Relaxed structures from a DFT study of WF6 adsorbed on amorphous HfO2 with 6.7 F per nm²

They can include metastable forms and reference structures, such as a clean host or a free molecule. Learned potentials proposed many of the starting structures, and made any amorphous part.

A slab (F14H6Hf28O55W), relaxed in r2SCAN+rVV10 with the first 49 atoms held:
104
Lattice="11.0452 0 0 -0.3012 10.8186 0 0 0 34" pbc="T T F"
H 3.936 6.808 5
O 4.146 7.473 5.655
H 0.503 1.544 6.021
H 2.618 3.776 6.006
O 1.034 0.885 6.479
O 1.971 3.436 6.627
H 6.892 8.544 6.691
O 1.544 9.102 6.869
O 9.528 8.735 7.066
Hf 3.057 7.979 7.209
H 4.377 10.627 7.22
O 2.018 6.307 7.3
O 4.565 9.685 7.311
O 6.901 8.257 7.61
Hf -0.088 9.996 7.559
O 10.165 4.413 7.75
Hf 2.333 1.742 7.914
O 4.261 1.958 7.916
Hf 1.026 4.792 7.981
H 6.879 6.044 7.958
O 9.872 0.572 8.287
O 6.962 5.309 8.578
O 7.571 2.533 8.751
Hf 8.725 8.243 8.782
O 1.72 0.124 8.932
Hf 5.617 9.168 9.042
O 1.548 3.061 9.13
Hf 8.717 4.309 9.109
O 3.958 7.954 9.117
Hf 5.618 2.347 9.356
O 9.403 6.454 9.389
O 10.53 9.066 9.431
O 5.564 0.263 9.567
Hf 8.797 1.012 9.78
O 7.66 9.826 9.836
O 0.983 5.385 9.872
O 5.046 4.194 9.951
O 6.887 7.56 9.973
O 9.74 2.813 10.215
Hf 6.206 5.764 10.69
O 1.466 8.172 10.661
Hf 0.733 10.249 10.7
Hf -0.152 6.857 10.828
Hf 0.517 3.438 10.92
O 7.726 4.499 10.956
O 4.279 2.079 11.061
O 6.846 1.814 11.203
Hf 3.387 7.977 11.179
O 5.192 9.052 11.168
O 9.973 0.189 11.201
O 0.979 1.474 11.357
O 4.198 6.129 11.356
O 10.274 5.052 11.573
O 2.788 10.191 11.555
Hf 5.176 0.295 11.662
Hf 7.436 8.712 11.678
O 9.383 8.155 11.805
Hf 4.083 3.99 11.918
O 2.09 3.983 12.113
O 6.809 6.967 12.488
Hf 7.429 3.1 12.606
O 5.887 4.481 12.711
O 0.449 9.885 12.737
O 6.735 10.328 12.656
O 0.409 6.871 12.923
Hf 10.713 1.017 12.955
O -0.086 3.138 13.127
O 3.015 8.105 13.219
O 8.815 1.748 13.411
O 4.449 0.009 13.546
Hf 10.209 5.145 13.538
Hf 2.232 10.05 13.739
O 3.821 2.764 13.775
O 6.38 1.868 13.936
O 8.341 4.457 13.886
Hf 10.272 8.507 13.883
O 9.3 10.255 13.9
O 3.275 5.188 13.999
O 1.472 1.221 14.078
Hf 1.824 3.316 14.055
O 9.113 6.813 14.093
Hf 7.761 0.263 14.341
Hf 7.167 6.088 14.258
Hf 1.99 6.746 14.331
O 0.757 5.037 14.73
O 1.065 8.587 14.848
Hf 4.7 1.425 14.956
F 5.257 6.597 14.968
O 7.174 8.911 15.017
F 6.269 4.513 15.399
F 3.25 0.065 15.642
F 6.199 0.285 15.833
Hf 4.292 4.877 15.83
F 9.538 8.547 15.945
F 2.556 3.633 16.001
F 2.851 6.482 16.15
F 7.665 6.751 16.171
F 8.371 10.658 16.27
F 4.804 2.861 16.417
W 7.67 8.784 16.748
F 6.021 8.12 17.196
F 4.598 5.366 17.623
F 8.626 7.907 18.067
F 7.162 9.97 18.063

A slab (F14H6Hf28O55W), relaxed in r2SCAN+rVV10 with the first 49 atoms held:
104
Lattice="11.0452 0 0 -0.3012 10.8186 0 0 0 34" pbc="T T F"
H 3.936 6.808 5
O 4.146 7.473 5.655
H 0.503 1.544 6.021
H 2.618 3.776 6.006
O 1.034 0.885 6.479
O 1.971 3.436 6.627
H 6.892 8.544 6.691
O 1.544 9.102 6.869
O 9.528 8.735 7.066
Hf 3.057 7.979 7.209
H 4.377 10.627 7.22
O 2.018 6.307 7.3
O 4.565 9.685 7.311
O 6.901 8.257 7.61
Hf -0.088 9.996 7.559
O 10.165 4.413 7.75
Hf 2.333 1.742 7.914
O 4.261 1.958 7.916
Hf 1.026 4.792 7.981
H 6.879 6.044 7.958
O 9.872 0.572 8.287
O 6.962 5.309 8.578
O 7.571 2.533 8.751
Hf 8.725 8.243 8.782
O 1.72 0.124 8.932
Hf 5.617 9.168 9.042
O 1.548 3.061 9.13
Hf 8.717 4.309 9.109
O 3.958 7.954 9.117
Hf 5.618 2.347 9.356
O 9.403 6.454 9.389
O 10.53 9.066 9.431
O 5.564 0.263 9.567
Hf 8.797 1.012 9.78
O 7.66 9.826 9.836
O 0.983 5.385 9.872
O 5.046 4.194 9.951
O 6.887 7.56 9.973
O 9.74 2.813 10.215
Hf 6.206 5.764 10.69
O 1.466 8.172 10.661
Hf 0.733 10.249 10.7
Hf -0.152 6.857 10.828
Hf 0.517 3.438 10.92
O 7.726 4.499 10.956
O 4.279 2.079 11.061
O 6.846 1.814 11.203
Hf 3.387 7.977 11.179
O 5.192 9.052 11.168
O 9.968 0.184 11.252
O 0.992 1.504 11.348
O 4.187 6.145 11.363
O 10.293 5.046 11.609
O 2.785 10.192 11.575
Hf 5.151 0.308 11.652
Hf 7.387 8.711 11.742
Hf 4.021 3.965 11.799
O 9.41 8.121 11.803
O 2.037 4.124 12.182
O 6.856 6.839 12.395
O 6.698 10.455 12.523
Hf 7.371 3.17 12.624
O 5.764 4.369 12.661
O 0.431 9.902 12.722
O 0.398 6.865 12.931
Hf 10.756 1.073 12.983
O -0.051 3.153 13.246
O 2.971 8.103 13.233
O 8.802 1.767 13.288
O 3.774 2.784 13.533
O 4.422 0.179 13.554
Hf 10.287 5.135 13.592
O 8.298 4.737 13.751
Hf 10.141 8.608 13.754
Hf 2.228 10.121 13.755
O 7.903 8.678 13.9
O 1.541 1.204 14.021
Hf 1.9 3.337 14.124
Hf 7.868 0.213 14.185
O 6.446 1.823 14.159
Hf 7.501 6.618 14.25
O 9.567 10.52 14.322
O 3.296 5.224 14.386
Hf 1.9 6.87 14.406
O 9.489 6.821 14.619
O 0.833 5.04 14.842
F 5.493 7.183 14.763
Hf 4.567 1.666 14.932
O 0.95 8.628 14.862
F 6.016 10.171 15.54
F 3.308 0.037 15.631
F 5.187 3.625 15.7
Hf 4.632 5.574 15.778
F 2.838 2.692 15.874
F 6.78 5.621 15.929
F 3.17 7.127 16.047
F 8.031 0.723 16.373
F 5.535 1.194 16.905
F 7.627 9.227 17.054
W 6.422 10.555 17.489
F 4.244 5.357 17.618
F 4.803 9.727 17.572
F 7.218 1.119 18.576
F 6.587 9.705 19.112

A slab (F8H6Hf28O55), relaxed in r2SCAN+rVV10 with the first 49 atoms held:
97
Lattice="11.0452 0 0 -0.3012 10.8186 0 0 0 30" pbc="T T F"
H 3.936 6.808 5
O 4.146 7.473 5.655
H 0.503 1.544 6.021
H 2.618 3.776 6.006
O 1.034 0.885 6.479
O 1.971 3.436 6.627
H 6.892 8.544 6.691
O 1.544 9.102 6.869
O 9.528 8.735 7.066
Hf 3.057 7.979 7.209
H 4.377 10.627 7.22
O 2.018 6.307 7.3
O 4.565 9.685 7.311
O 6.901 8.257 7.61
Hf -0.088 9.996 7.559
O 10.165 4.413 7.75
Hf 2.333 1.742 7.914
O 4.261 1.958 7.916
Hf 1.026 4.792 7.981
H 6.879 6.044 7.958
O 9.872 0.572 8.287
O 6.962 5.309 8.578
O 7.571 2.533 8.751
Hf 8.725 8.243 8.782
O 1.72 0.124 8.932
Hf 5.617 9.168 9.042
O 1.548 3.061 9.13
Hf 8.717 4.309 9.109
O 3.958 7.954 9.117
Hf 5.618 2.347 9.356
O 9.403 6.454 9.389
O 10.53 9.066 9.431
O 5.564 0.263 9.567
Hf 8.797 1.012 9.78
O 7.66 9.826 9.836
O 0.983 5.385 9.872
O 5.046 4.194 9.951
O 6.887 7.56 9.973
O 9.74 2.813 10.215
Hf 6.206 5.764 10.69
O 1.466 8.172 10.661
Hf 0.733 10.249 10.7
Hf -0.152 6.857 10.828
Hf 0.517 3.438 10.92
O 7.726 4.499 10.956
O 4.279 2.079 11.061
O 6.846 1.814 11.203
Hf 3.387 7.977 11.179
O 5.192 9.052 11.168
O 9.956 0.187 11.265
O 4.193 6.138 11.346
O 0.98 1.493 11.363
Hf 5.159 0.315 11.637
O 10.304 5.047 11.602
O 2.766 10.207 11.567
O 9.399 8.118 11.823
Hf 7.388 8.695 11.751
Hf 4.069 3.983 11.869
O 2.074 3.992 12.163
O 6.821 6.828 12.409
O 6.732 10.466 12.471
Hf 7.444 3.15 12.587
O 5.822 4.352 12.685
O 0.424 9.911 12.739
O 0.38 6.88 12.93
Hf 10.766 1.068 13.007
O -0.054 3.162 13.241
O 3.001 8.134 13.223
O 8.834 1.735 13.329
O 4.482 0.011 13.544
Hf 10.29 5.155 13.584
O 8.33 4.711 13.708
O 3.858 2.731 13.77
Hf 10.124 8.577 13.78
Hf 2.22 10.091 13.758
O 7.823 8.671 13.918
O 6.48 1.849 13.964
O 3.356 5.272 14.005
O 1.551 1.237 14.092
Hf 1.914 3.349 14.112
Hf 7.85 0.143 14.157
Hf 7.387 6.49 14.249
Hf 1.962 6.821 14.36
O 9.554 10.482 14.364
O 9.401 6.804 14.616
O 0.854 5.059 14.789
O 0.995 8.619 14.84
Hf 4.815 1.442 14.92
F 5.465 6.919 14.994
F 6.571 4.973 15.515
F 3.36 0.097 15.674
F 6.478 0.074 15.699
Hf 4.482 5.056 15.724
F 2.785 3.718 16.009
F 3.011 6.639 16.098
F 5.127 3.057 16.194
F 4.652 5.439 17.572
